Relaxed structures from a DFT study of the Σ9 (111)/(-1-15)[1-10] asymmetric tilt grain boundary in rock-salt ZrN

They can include metastable forms and reference structures, such as a clean host or a free molecule. Learned potentials proposed many of the starting structures, and made any amorphous part.

One form of the boundary (31 N and 31 Zr atoms), relaxed in r2SCAN:
62
Lattice="3.2427 0 0 1.6214 8.4248 0.0006 0 -2.2761 29.0103" pbc="T T T"
N 2.432 4.212 0
N 4.053 7.037 0.023
Zr 2.432 2.321 1.279
Zr 4.053 5.158 1.305
Zr 2.432 7.96 1.325
N 0.811 3.269 2.591
N 2.432 0.454 2.687
N 2.432 6.111 2.671
Zr 2.432 4.215 3.939
Zr 0.811 1.466 4.012
Zr 4.053 7.001 4.114
N 4.053 5.065 5.045
N 2.432 2.422 5.297
N 2.432 7.993 5.336
Zr 2.432 0.542 6.571
Zr 0.811 3.555 6.557
N 4.053 5.065 8.018
Zr 2.432 6.481 8.331
N 2.432 -0.33 8.694
Zr 0.811 1.259 9.257
N 2.432 2.776 9.758
Zr 4.053 4.269 10.06
N 2.432 5.902 10.444
Zr 4.053 7.473 10.919
N 0.811 0.585 11.414
Zr 2.432 2.131 11.907
N 4.053 3.707 12.299
Zr 2.432 5.273 12.721
N 4.053 6.821 13.16
Zr 0.811 -0.058 13.625
N 2.432 1.499 14.113
Zr 0.811 3.075 14.505
N 2.432 4.652 14.898
Zr 4.053 6.209 15.385
N 0.811 -0.67 15.851
Zr 2.432 0.878 16.29
N 0.811 2.444 16.711
Zr 2.432 4.02 17.103
N 4.053 5.566 17.597
Zr 0.811 -1.322 18.092
N 2.432 0.249 18.566
Zr 0.811 1.882 18.951
N 2.432 3.375 19.252
Zr 4.053 4.892 19.754
N 2.432 6.481 20.317
Zr 2.432 -0.33 20.68
N 0.811 1.086 20.993
Zr 2.432 5.609 22.44
Zr 4.053 2.596 22.454
N 2.432 -1.843 23.674
N 2.432 3.729 23.713
N 0.811 1.086 23.966
Zr 0.811 -0.85 24.896
Zr 4.053 4.685 24.999
Zr 2.432 1.936 25.071
N 2.432 0.04 26.34
N 2.432 5.697 26.323
N 4.053 2.882 26.42
Zr 2.432 -1.809 27.685
Zr 0.811 0.993 27.705
Zr 2.432 3.83 27.731
N 0.811 -0.886 28.988

One form of the boundary (32 N and 32 Zr atoms), relaxed in r2SCAN:
64
Lattice="3.2427 0 0 1.6214 8.4248 -0.001 1.6214 1.9079 29.9548" pbc="T T T"
Zr 2.432 4.212 0
Zr 4.053 7.023 0.019
N 2.432 2.324 1.316
N 4.053 5.151 1.336
N 2.432 7.961 1.332
Zr 0.811 3.281 2.633
Zr 2.432 0.444 2.665
Zr 2.432 6.098 2.672
N 2.432 4.231 3.941
N 0.811 1.35 3.983
N 4.053 7.049 4
Zr 2.432 2.392 5.243
Zr 4.053 5.074 5.228
Zr 2.432 8.006 5.387
N 4.053 3.326 6.462
N 2.432 0.501 6.675
Zr 0.811 1.587 7.83
N 2.432 2.95 8.64
Zr 4.053 4.45 8.606
N 2.432 5.943 9.287
Zr 4.053 7.463 9.711
N 0.811 0.646 9.981
Zr 2.432 2.194 10.608
N 4.053 3.796 10.976
Zr 2.432 5.297 11.456
N 4.053 6.886 11.823
Zr 2.432 8.458 12.293
N 2.432 1.576 12.816
Zr 4.053 3.137 13.231
N 2.432 4.682 13.686
Zr 4.053 6.264 14.065
N 2.432 7.821 14.521
Zr 4.053 9.377 14.977
N 4.053 2.508 15.434
Zr 2.432 4.065 15.89
N 4.053 5.647 16.269
Zr 2.432 7.192 16.724
N 4.053 8.754 17.139
Zr 4.053 1.871 17.662
N 2.432 3.443 18.132
Zr 4.053 5.033 18.499
N 2.432 6.533 18.979
Zr 4.053 8.135 19.347
N 5.675 9.683 19.974
Zr 2.432 2.866 20.244
N 4.053 4.386 20.668
Zr 2.432 5.879 21.349
N 4.053 7.38 21.315
Zr 5.675 8.742 22.125
N 4.053 9.829 23.28
N 2.432 7.003 23.493
Zr 4.053 2.323 24.568
Zr 2.432 5.255 24.727
Zr 4.053 7.937 24.712
N 2.432 3.281 25.955
N 4.053 6.098 26.014
N 5.675 8.979 25.972
Zr 4.053 4.232 27.283
Zr 5.675 7.048 27.322
Zr 4.053 9.885 27.29
N 4.053 2.368 28.623
N 2.432 5.178 28.619
N 4.053 8.005 28.639
Zr 2.432 3.306 29.936

One form of the boundary (35 N and 35 Zr atoms), relaxed in r2SCAN:
70
Lattice="3.2427 0 0 1.6214 8.4248 0.0007 1.6214 2.8429 32.4492" pbc="T T T"
N 2.432 1.408 0.001
N 0.811 4.212 0
N 2.432 7.02 -0.002
Zr 0.811 2.349 1.319
Zr 2.432 5.151 1.306
Zr 4.053 7.961 1.307
N 0.811 0.472 2.639
N 2.432 3.293 2.66
N 4.053 6.069 2.662
Zr 2.432 1.394 3.972
Zr 4.053 4.175 4.017
Zr 2.432 7.035 3.984
N 2.432 5.14 5.227
N 0.811 2.361 5.329
N 4.053 7.943 5.269
Zr 2.432 8.99 6.518
Zr 4.053 6.07 6.605
Zr 2.432 3.406 6.852
N 2.432 1.152 7.888
N 2.432 5.462 7.964
Zr 0.811 1.864 9.242
Zr 4.053 4.993 9.543
N 2.432 3.366 9.693
N 2.432 6.419 10.565
Zr 4.053 7.921 10.974
N 0.811 1.111 11.338
Zr 2.432 2.697 11.829
N 4.053 4.242 12.246
Zr 2.432 5.745 12.675
N 4.053 7.351 13.086
Zr 2.432 8.934 13.529
N 2.432 2.061 14.047
Zr 4.053 3.614 14.489
N 2.432 5.157 14.907
Zr 4.053 6.726 15.334
N 2.432 8.299 15.759
Zr 2.432 1.423 16.224
N 4.053 2.972 16.69
Zr 2.432 4.544 17.115
N 4.053 6.113 17.542
Zr 2.432 7.656 17.96
N 4.053 9.209 18.402
Zr 4.053 2.337 18.919
N 2.432 3.919 19.363
Zr 4.053 5.525 19.774
N 2.432 7.029 20.203
Zr 4.053 8.574 20.62
N 5.675 10.159 21.111
Zr 2.432 3.349 21.475
N 4.053 4.852 21.884
N 4.053 7.904 22.756
Zr 2.432 6.277 22.905
Zr 5.675 9.407 23.207
N 4.053 5.809 24.485
N 4.053 10.119 24.561
Zr 4.053 7.865 25.597
Zr 2.432 5.201 25.844
Zr 4.053 2.281 25.931
N 5.675 8.91 27.12
N 2.432 3.328 27.18
N 4.053 6.131 27.222
Zr 2.432 7.096 28.432
Zr 4.053 4.235 28.465
Zr 4.053 9.877 28.477
N 2.432 5.202 29.787
N 4.053 7.978 29.789
N 5.675 10.799 29.81
Zr 2.432 3.309 31.142
Zr 4.053 6.119 31.143
Zr 5.675 8.921 31.13

One form of the boundary (62 N and 62 Zr atoms), relaxed in r2SCAN:
124
Lattice="6.4854 0 0.0002 -1.6214 8.4248 -0.0008 -0.0029 -2.1625 28.9201" pbc="T T T"
N -0.811 4.212 0
N 2.432 4.212 0
N 0.819 7.036 0.013
N 4.047 7.033 0.013
Zr 2.429 2.34 1.293
Zr 5.677 2.326 1.28
Zr 0.808 5.152 1.296
Zr 4.056 5.154 1.296
Zr -0.81 7.95 1.303
Zr 2.432 7.959 1.322
N 0.832 3.271 2.637
N 4.031 3.284 2.622
N 2.429 0.46 2.668
N 5.677 0.461 2.666
N -0.811 6.093 2.659
N 2.431 6.095 2.662
Zr -0.809 4.176 3.91
Zr 0.814 1.41 4.006
Zr 4.047 1.449 4.007
Zr 2.43 4.257 3.999
Zr 0.826 7.017 4.07
Zr 4.037 7.017 4.067
N 0.723 5.111 5.13
N 4.14 5.117 5.127
N 2.431 2.4 5.28
N 5.673 2.375 5.263
N 2.431 7.981 5.293
N -0.811 7.913 5.382
Zr 2.443 0.511 6.582
Zr 5.659 0.501 6.578
Zr 0.802 3.41 6.559
Zr 4.057 3.416 6.552
Zr -0.81 5.949 6.725
N 0.813 5.09 7.908
N 4.049 5.097 7.906
Zr 2.428 6.565 8.217
N 2.47 -0.186 8.705
N 5.634 -0.181 8.702
Zr 0.808 1.299 9.202
Zr 4.052 1.39 9.213
N 2.43 2.884 9.746
N 5.679 2.867 9.713
Zr 0.787 4.41 9.931
Zr 4.084 4.436 9.929
N 2.431 5.98 10.384
N -0.808 5.932 10.579
Zr 0.787 7.518 10.798
Zr 4.074 7.521 10.802
N 0.813 0.644 11.346
N 4.051 0.639 11.332
Zr 2.433 2.205 11.851
Zr 5.674 2.208 11.855
N 0.81 3.79 12.235
N 4.054 3.788 12.237
Zr -0.81 5.321 12.721
Zr 2.433 5.331 12.677
N 0.81 6.873 13.105
N 4.053 6.873 13.108
Zr 0.813 -0.006 13.558
Zr 4.049 0.006 13.56
N 5.675 1.562 14.033
N 2.429 1.555 14.06
Zr 0.811 3.126 14.458
Zr 4.051 3.134 14.462
N -0.813 4.697 14.887
N 2.433 4.705 14.859
Zr 0.813 6.254 15.36
Zr 4.049 6.266 15.362
N 0.809 -0.613 15.812
N 4.052 -0.613 15.815
Zr 2.43 0.929 16.243
Zr 5.672 0.939 16.199
N 0.808 2.472 16.683
N 4.053 2.47 16.685
Zr -0.812 4.052 17.065
Zr 2.429 4.055 17.069
N 0.811 5.621 17.588
N 4.049 5.616 17.574
Zr 0.789 -1.261 18.118
Zr 4.075 -1.258 18.122
N 5.67 0.328 18.341
N 2.431 0.28 18.536
Zr 0.778 1.824 18.991
Zr 4.076 1.849 18.989
N -0.817 3.393 19.207
N 2.432 3.376 19.174
Zr 0.81 4.87 19.707
Zr 4.054 4.961 19.718
N -0.772 6.441 20.218
N 2.392 6.446 20.215
Zr 2.434 -0.305 20.703
N 0.814 1.163 21.013
N 4.049 1.169 21.012
Zr 5.672 0.311 22.195
Zr 2.419 5.749 22.338
Zr -0.797 5.759 22.342
Zr 0.805 2.843 22.368
Zr 4.06 2.85 22.361
N 5.673 -1.653 23.538
N 2.431 -1.721 23.627
N 2.431 3.86 23.64
N -0.811 3.885 23.657
N 0.722 1.143 23.793
N 4.139 1.149 23.789
Zr 4.036 -0.757 24.85
Zr 0.825 -0.757 24.853
Zr 2.432 2.003 24.921
Zr 0.816 4.81 24.913
Zr 4.049 4.85 24.914
Zr 5.672 2.084 25.01
N 2.432 0.165 26.258
N 5.673 0.167 26.261
N 0.831 2.976 26.298
N 4.03 2.989 26.282
N -0.815 5.798 26.254
N 2.433 5.799 26.252
Zr 2.431 -1.7 27.598
Zr 5.672 -1.691 27.617
Zr 0.806 1.106 27.624
Zr 4.054 1.108 27.624
Zr -0.815 3.934 27.639
Zr 2.434 3.92 27.627
N 0.815 -0.773 28.906
N 4.044 -0.776 28.907
